Relaxed crystal structures

Sr2HoTaO6 (P21/c), relaxed in HSE06:
{"group": "P2_1/c", "cell": {"a": 5.789, "b": 5.866, "c": 10.042, "beta": 125.03}, "sites": [["Sr", "4e", 0.2577, 0.0354, 0.7495], ["Ho", "2a", 0, 0, 0], ["Ta", "2d", 0.5, 0, 0.5], ["O", "4e", 0.1857, 0.0233, 0.265], ["O", "4e", 0.267, 0.6983, 0.0402], ["O", "4e", 0.348, 0.2263, 0.0439]]}

Ba2HoTaO6 (I4/m), relaxed in HSE06:
{"group": "I4/m", "cell": {"a": 5.946, "c": 8.447}, "sites": [["Ba", "4d", 0, 0.5, 0.25], ["Ho", "2a", 0, 0, 0], ["Ta", "2b", 0, 0, 0.5], ["O", "4e", 0, 0, 0.264], ["O", "8h", 0.2403, 0.2882, 0]]}

Ba2LaTaO6 (P21/c), relaxed in HSE06:
{"group": "P2_1/c", "cell": {"a": 6.136, "b": 6.095, "c": 10.518, "beta": 125.1}, "sites": [["Ba", "4e", 0.2584, 0.0121, 0.7517], ["La", "2a", 0, 0, 0], ["Ta", "2d", 0.5, 0, 0.5], ["O", "4e", 0.2032, 0.0085, 0.2737], ["O", "4e", 0.2976, 0.7152, 0.0379], ["O", "4e", 0.3289, 0.2546, 0.0391]]}

Ba2LaTaO6 (P21/c), relaxed in r2SCAN:
{"group": "P2_1/c", "cell": {"a": 6.165, "b": 6.097, "c": 10.537, "beta": 125.15}, "sites": [["Ba", "4e", 0.2584, 0.0068, 0.752], ["La", "2a", 0, 0, 0], ["Ta", "2d", 0.5, 0, 0.5], ["O", "4e", 0.2029, 0.0046, 0.2737], ["O", "4e", 0.3051, 0.722, 0.0387], ["O", "4e", 0.3229, 0.2604, 0.0391]]}

Ba2LaNbO6 (P21/c), relaxed in HSE06:
{"group": "P2_1/c", "cell": {"a": 6.13, "b": 6.088, "c": 10.51, "beta": 125.09}, "sites": [["Ba", "4e", 0.2585, 0.0124, 0.7516], ["La", "2a", 0, 0, 0], ["Nb", "2d", 0.5, 0, 0.5], ["O", "4e", 0.2037, 0.0087, 0.2739], ["O", "4e", 0.2973, 0.7146, 0.0378], ["O", "4e", 0.3294, 0.2544, 0.0391]]}

Ba2LaTaO6 (I4/m), relaxed in HSE06:
{"group": "I4/m", "cell": {"a": 6.069, "c": 8.737}, "sites": [["Ba", "4d", 0, 0.5, 0.25], ["La", "2a", 0, 0, 0], ["Ta", "2b", 0, 0, 0.5], ["O", "4e", 0, 0, 0.2711], ["O", "8h", 0.2212, 0.325, 0]]}

Ba2PrTaO6 (C2/m), relaxed in HSE06:
{"group": "I2/m", "cell": {"a": 6.126, "b": 6.078, "c": 8.575, "beta": 90.58}, "sites": [["Ba", "4i", 0.5068, 0, 0.2482], ["Pr", "2a", 0, 0, 0], ["Ta", "2c", 0, 0, 0.5], ["O", "4i", 0.0695, 0, 0.2728], ["O", "8j", 0.2738, 0.2689, -0.038]]}

Ba2LaTaO6 (P21), relaxed in HSE06:
{"group": "P2_1", "cell": {"a": 5.914, "b": 6.271, "c": 8.821, "beta": 89.82}, "sites": [["Ba", "2a", 0.7423, 0, 0.7547], ["Ba", "2a", 0.2397, 0.9566, 0.0077], ["La", "2a", 0.2618, 0.0491, 0.4916], ["Ta", "2a", 0.7629, -0.0094, 0.265], ["O", "2a", 0.6672, 0.0493, 0.0556], ["O", "2a", 0.8857, 0.9175, 0.479], ["O", "2a", 0.9431, 0.6344, 0.7606], ["O", "2a", 0.5115, 0.3254, 0.6716], ["O", "2a", 0.1043, 0.2132, 0.8017], ["O", "2a", 0.3995, 0.7507, 0.6568]]}
